Relaxed structures: Cu(111) on KCl(001) (rock salt structure)

The metal film is strained to fit the substrate, and the learned potential PET-MAD placed it. DFT then relaxed the substrate's upper half and the film's two nearest planes, with the rest of the film rigid.

The substrate's slab alone (12 Cl and 12 K atoms), relaxed in r2SCAN+rVV10:
24
Lattice="4.4089 0 0 0 17.6357 0 0 0 26.4728" pbc="T T F"
Cl 0 0 5.5
K 2.206 2.204 5.518
Cl 0 4.409 5.5
K 2.206 6.613 5.518
Cl 0 8.818 5.5
K 2.206 11.022 5.518
Cl 0 13.227 5.5
K 2.206 15.431 5.518
K 0 0 8.635
Cl 2.205 2.204 8.635
K 0 4.409 8.635
Cl 2.205 6.613 8.635
K 0 8.818 8.635
Cl 2.205 11.022 8.635
K 0 13.227 8.635
Cl 2.205 15.431 8.635
K 2.204 2.204 11.749
K 2.204 6.613 11.749
K 2.204 11.022 11.749
K 2.204 15.431 11.749
Cl 0 0 11.773
Cl 0 4.409 11.773
Cl 0 8.818 11.773
Cl 0 13.227 11.773

The strained film alone (56 Cu atoms), relaxed in r2SCAN+rVV10:
56
Lattice="4.4089 0 0 0 17.6357 0 0 0 26.4728" pbc="T T F"
Cu 2.233 0.077 14.107
Cu 0.029 1.336 14.107
Cu 2.233 2.596 14.107
Cu 0.029 3.856 14.107
Cu 2.233 5.115 14.107
Cu 0.029 6.375 14.107
Cu 2.233 7.635 14.107
Cu 0.029 8.894 14.107
Cu 2.233 10.154 14.107
Cu 0.029 11.414 14.107
Cu 2.233 12.674 14.107
Cu 0.029 13.933 14.107
Cu 2.233 15.193 14.107
Cu 0.029 16.453 14.107
Cu 3.696 0.076 16.14
Cu 1.491 1.336 16.14
Cu 3.696 2.595 16.14
Cu 1.491 3.855 16.14
Cu 3.696 5.115 16.14
Cu 1.491 6.375 16.14
Cu 3.696 7.634 16.14
Cu 1.491 8.894 16.14
Cu 3.696 10.154 16.14
Cu 1.491 11.413 16.14
Cu 3.696 12.673 16.14
Cu 1.491 13.933 16.14
Cu 3.696 15.192 16.14
Cu 1.491 16.452 16.14
Cu 0.752 0.076 18.184
Cu 2.957 1.336 18.184
Cu 0.752 2.596 18.184
Cu 2.957 3.856 18.184
Cu 0.752 5.115 18.184
Cu 2.957 6.375 18.184
Cu 0.752 7.635 18.184
Cu 2.957 8.894 18.184
Cu 0.752 10.154 18.184
Cu 2.957 11.414 18.184
Cu 0.752 12.673 18.184
Cu 2.957 13.933 18.184
Cu 0.752 15.193 18.184
Cu 2.957 16.452 18.184
Cu 2.222 0.076 20.24
Cu 0.017 1.336 20.24
Cu 2.222 2.596 20.24
Cu 0.017 3.856 20.24
Cu 2.222 5.115 20.24
Cu 0.017 6.375 20.24
Cu 2.222 7.635 20.24
Cu 0.017 8.894 20.24
Cu 2.222 10.154 20.24
Cu 0.017 11.414 20.24
Cu 2.222 12.673 20.24
Cu 0.017 13.933 20.24
Cu 2.222 15.193 20.24
Cu 0.017 16.452 20.24
